Relaxed surfaces of InY2Ga3O9 (P63cm)

Miller indices refer to the conventional cell with roughly a = 6.0 Å, c = 11.7 Å. A slab's termination, or an adsorbate's site, needn't be the most stable one. Unless it was free, the lattice is the bulk crystal's, which may come from another functional.

A (11-20) slab (24 Ga, 8 In, 72 O and 16 Y atoms), relaxed in r2SCAN:
120
Lattice="10.3648 0 0 0 11.6267 0 0 0 26.6665" pbc="T T F"
O 0 1.477 7.635
O 3.452 4.894 7.82
O 6.913 4.894 7.82
O 3.632 1.314 7.882
O 6.732 1.314 7.882
O 0 5.013 7.874
Ga 0 3.234 8.127
Ga 3.517 3.11 8.203
Ga 6.848 3.11 8.203
Y 1.707 0.539 8.815
Y 8.658 0.539 8.815
Y 1.777 6.217 8.806
Y 8.588 6.217 8.806
In 5.182 0.062 8.885
In 5.182 5.657 8.907
O 5.182 9.435 8.94
O 1.751 2.967 9.02
O 8.614 2.967 9.02
O 1.738 8.598 8.989
O 8.627 8.598 8.989
O 5.182 3.346 9.135
O 0 10.863 9.579
O 3.715 7.028 9.658
O 6.65 7.028 9.658
Ga 3.473 8.995 9.715
Ga 6.892 8.995 9.715
Ga 0 8.919 9.765
O 3.265 10.922 9.825
O 7.099 10.922 9.825
O 0 6.935 9.958
O 5.182 1.236 10.734
O 1.863 5.054 10.77
O 8.502 5.054 10.77
O 1.535 1.253 10.928
O 8.83 1.253 10.928
Ga 5.182 3.136 11.048
Ga 1.718 3.169 10.972
Ga 8.647 3.169 10.972
O 5.182 5.015 11.082
O 0 9.227 11.741
Y 3.429 0.379 11.843
Y 6.936 0.379 11.843
In 0 5.831 11.799
Y 3.471 6.303 11.814
Y 6.894 6.303 11.814
O 3.457 8.786 11.772
O 6.908 8.786 11.772
In 0 11.588 11.798
O 3.424 2.912 11.922
O 6.941 2.912 11.922
O 0 3.46 11.856
O 1.553 7.071 12.714
O 8.812 7.071 12.714
Ga 1.708 8.961 12.726
Ga 8.657 8.961 12.726
O 5.182 10.848 12.743
Ga 5.182 8.986 12.794
O 1.778 10.838 12.894
O 8.587 10.838 12.894
O 5.182 7.122 13.053
O 0 1.309 13.614
O 3.404 5.024 13.772
O 6.96 5.024 13.772
Ga 3.475 3.148 13.941
Ga 6.89 3.148 13.941
Ga 0 3.173 13.873
O 0 5.035 13.924
O 3.63 1.258 13.953
O 6.735 1.258 13.953
O 1.758 8.725 14.744
O 8.606 8.725 14.744
Y 1.753 6.192 14.824
Y 8.612 6.192 14.824
O 5.182 9.274 14.811
In 5.182 0.018 14.867
Y 1.711 0.49 14.852
Y 8.653 0.49 14.852
O 1.726 2.973 14.895
O 8.639 2.973 14.895
O 5.182 3.414 14.926
In 5.182 5.775 14.869
Ga 0 8.949 15.618
O 0 10.828 15.584
O 3.648 7.066 15.739
O 6.717 7.066 15.739
Ga 3.464 8.982 15.695
Ga 6.9 8.982 15.695
O 0 7.049 15.932
O 3.32 10.867 15.896
O 7.045 10.867 15.896
O 5.182 1.122 16.709
O 1.917 5.109 16.841
O 8.448 5.109 16.841
Ga 5.182 3.106 16.902
O 1.468 1.214 17.009
O 8.897 1.214 17.009
Ga 1.71 3.182 16.951
Ga 8.655 3.182 16.951
O 5.182 5.05 17.088
O 0 9.159 17.532
O 3.432 8.78 17.646
O 6.933 8.78 17.646
O 3.445 2.785 17.677
O 6.92 2.785 17.677
O 0 3.622 17.726
In 0 5.876 17.781
In 0 11.47 17.76
Y 3.406 0.404 17.861
Y 6.959 0.404 17.861
Y 3.476 6.353 17.852
Y 6.889 6.353 17.852
Ga 1.666 8.923 18.464
Ga 8.699 8.923 18.464
Ga 5.182 9.047 18.54
O 1.55 7.127 18.785
O 8.815 7.127 18.785
O 1.73 10.708 18.847
O 8.635 10.708 18.847
O 5.182 10.826 18.793
O 5.182 7.29 19.032

A (21-30) slab (36 Ga, 12 In, 108 O and 24 Y atoms), relaxed in r2SCAN:
180
Lattice="11.6267 0 0 0 15.8325 0 0 0 27.8317" pbc="T T F"
O 1.255 12.666 7.747
O 4.897 12.88 7.715
Ga 3.072 12.882 8.098
O 4.888 9.433 8.322
O 1.311 9.601 8.342
Y 6.355 14.546 8.416
Y 0.511 14.737 8.491
O 8.653 14.5 8.551
O 2.824 14.659 8.598
Ga 3.104 9.559 8.687
O 1.48 5.994 8.79
O 10.737 0.612 8.878
O 7.14 0.753 9.01
O 5.018 6.072 9.015
In 0.102 11.312 9.05
In 5.619 11.321 9.094
O 9.454 11.296 9.127
Ga 8.943 0.407 9.232
Ga 3.239 6.093 9.283
O 3.329 11.377 9.286
O 4.917 2.71 9.609
Y 0.537 7.887 9.635
Y 6.219 7.971 9.607
O 7.011 12.867 9.619
O 1.395 2.501 9.706
Ga 9.028 13.039 9.667
O 10.968 13.354 9.68
O 2.962 7.984 9.826
O 8.615 7.961 9.778
Ga 3.169 2.619 10.025
O 7.026 10.025 10.092
Y 0.566 4.527 10.249
Ga 9.005 9.777 10.208
O 5.11 14.965 10.204
Y 6.199 4.496 10.273
O 10.937 9.609 10.349
O 8.593 4.571 10.423
Ga 3.174 15.098 10.406
O 2.984 4.564 10.488
O 1.226 15.311 10.468
O 10.865 6.348 10.693
In 5.898 1.126 10.797
In 11.622 1.184 10.874
Ga 8.923 6.41 10.876
O 1.244 11.67 10.888
O 9.202 1.105 11.026
O 3.47 1.035 11.109
O 6.944 6.461 11.073
Ga 3.128 11.728 11.182
O 5 11.726 11.222
O 7.025 2.78 11.507
Ga 8.942 3.052 11.511
O 10.864 3.124 11.505
O 5.048 8.418 11.526
O 8.78 13.534 11.604
O 1.25 8.117 11.74
Y 0.394 13.602 11.697
O 2.952 13.626 11.714
Y 6.265 13.561 11.674
Ga 3.164 8.313 11.751
O 5.055 4.793 12.227
O 8.785 10.169 12.217
O 7.06 15.6 12.158
O 1.228 5.09 12.299
Y 0.382 10.149 12.297
Y 6.301 10.188 12.257
Ga 8.966 15.473 12.299
Ga 3.161 4.947 12.38
O 2.908 10.159 12.376
O 10.835 15.394 12.389
O 1.291 1.48 12.739
O 9.236 6.775 12.822
O 3.436 6.796 12.943
In 5.834 6.785 12.881
In 11.585 6.772 12.869
Ga 8.98 12.047 12.926
O 10.847 12.032 12.874
Ga 3.172 1.466 13.005
O 5.025 1.532 13.118
O 7.106 12.099 13.168
O 8.771 3.39 13.492
O 7.076 8.478 13.498
Ga 8.964 8.631 13.485
Y 0.396 3.376 13.559
O 2.918 3.431 13.594
Y 6.248 3.358 13.558
O 10.838 8.731 13.637
O 5.024 14.01 13.566
Ga 3.15 13.946 13.715
O 1.273 13.799 13.774
Ga 8.964 5.279 14.117
O 7.086 5.427 14.058
O 5.025 10.494 14.195
O 8.732 15.794 14.237
Y 0.435 0.035 14.273
O 2.958 0.002 14.34
Y 6.21 0.017 14.273
O 10.837 5.216 14.266
Ga 3.151 10.594 14.347
O 1.262 10.747 14.334
O 10.838 1.861 14.714
O 1.293 7.127 14.663
Ga 8.986 1.927 14.827
Ga 3.166 7.178 14.906
O 9.249 12.429 14.889
O 5.033 7.193 14.958
In 0.02 12.44 14.951
O 3.423 12.451 15.01
In 5.771 12.453 14.962
O 7.104 1.912 15.093
O 5.022 3.832 15.443
Ga 3.153 3.752 15.533
Y 6.195 9.076 15.535
O 8.722 9.067 15.455
O 7.041 14.135 15.533
Ga 8.974 14.279 15.451
Y 0.488 9.037 15.575
O 2.971 9.056 15.615
O 10.868 14.432 15.604
O 1.246 3.626 15.673
Y 6.208 5.623 16.134
O 8.765 5.599 16.118
Ga 8.978 10.912 16.081
O 7.063 11.108 16.092
Y 0.452 5.664 16.158
O 2.967 5.691 16.227
Ga 3.128 0.341 16.321
O 5.051 0.269 16.327
O 1.212 0.612 16.324
O 10.861 10.808 16.306
Ga 8.941 7.497 16.65
O 10.814 7.499 16.61
O 9.284 2.358 16.723
O 3.389 2.288 16.805
O 1.131 12.764 16.759
O 7.057 7.556 16.944
In 5.808 2.209 16.957
In 0.085 2.266 17.035
Ga 3.11 12.815 16.956
O 5.052 12.878 17.139
O 8.797 14.662 17.344
O 7.039 3.914 17.364
Ga 8.987 4.127 17.425
O 2.78 14.654 17.409
O 5.124 9.616 17.483
O 10.924 4.26 17.628
Ga 3.192 9.449 17.623
Y 0.385 14.729 17.559
Y 6.379 14.698 17.583
O 1.213 9.2 17.74
Ga 8.982 0.774 17.806
O 8.775 11.241 18.006
O 7.208 0.892 18.126
O 2.802 11.265 18.054
O 10.731 0.682 18.222
O 5.155 5.871 18.152
Ga 3.215 6.186 18.164
O 1.198 6.359 18.212
Y 0.406 11.254 18.224
Y 6.35 11.338 18.197
O 9.142 7.848 18.546
Ga 9.052 13.132 18.549
Ga 3.13 2.986 18.6
O 3.641 7.929 18.705
In 11.433 7.905 18.737
O 1.327 2.64 18.821
In 5.915 7.913 18.781
O 10.831 13.154 18.817
O 4.923 2.78 18.954
O 7.293 13.232 19.041
Ga 8.917 9.666 19.144
O 8.637 4.566 19.233
Y 6.324 4.488 19.341
O 2.839 4.725 19.281
Y 0.542 4.679 19.416
O 7.124 9.625 19.49
O 10.702 9.792 19.51
Ga 8.886 6.343 19.734
O 10.71 6.345 20.117
O 7.069 6.56 20.085

A (10-10) slab (12 Ga, 4 In, 36 O and 8 Y atoms), relaxed in r2SCAN with the first 20 atoms held:
60
Lattice="5.9841 0 0 0 11.6267 0 0 0 24.1086" pbc="T T F"
O 1.947 5.03 11.021
O 4.038 10.843 11.021
Y 0 0.434 11.105
O 0 2.946 11.105
Ga 2.007 3.153 11.127
Y 0 6.247 11.105
O 0 8.759 11.105
Ga 3.977 8.967 11.127
O 2.094 1.262 11.276
O 3.891 7.076 11.276
O 4.789 1.262 12.832
Ga 4.961 3.153 12.832
O 2.992 3.411 12.832
O 5.083 5.03 12.832
In 2.992 5.803 12.832
O 1.195 7.076 12.832
Ga 1.023 8.967 12.832
O 2.992 9.225 12.832
O 0.901 10.843 12.832
In 2.992 11.616 12.832
O 1.612 1.269 7.561
O 1.957 4.92 7.619
O 4.372 7.082 7.561
O 4.027 10.733 7.619
O 5.761 3.492 7.751
In 5.949 5.688 7.811
O 0.223 9.305 7.751
In 0.035 11.502 7.811
Ga 1.607 3.108 7.875
Ga 4.377 8.921 7.875
O 5.068 1.243 9.2
O 0.916 7.057 9.2
Y 2.992 0.425 9.253
Y 2.993 6.238 9.253
O 2.906 2.89 9.362
Ga 4.897 3.146 9.395
O 3.078 8.704 9.362
Ga 1.087 8.96 9.395
O 4.833 5.032 9.579
O 1.151 10.846 9.579
O 2.033 1.219 14.365
O 3.951 7.032 14.365
O 5.983 3.015 14.491
Ga 1.962 3.164 14.507
O 0.001 8.829 14.491
Ga 4.023 8.977 14.507
Y 5.974 0.369 14.658
O 1.98 5.085 14.703
Y 0.01 6.182 14.658
O 4.004 10.899 14.703
Ga 4.74 3.178 16.035
Ga 1.244 8.991 16.035
O 2.876 2.86 16.12
O 3.108 8.674 16.12
Y 2.977 0.546 16.208
Y 3.007 6.36 16.208
O 4.797 4.983 16.268
O 1.188 10.796 16.268
O 5.043 1.403 16.466
O 0.942 7.216 16.466
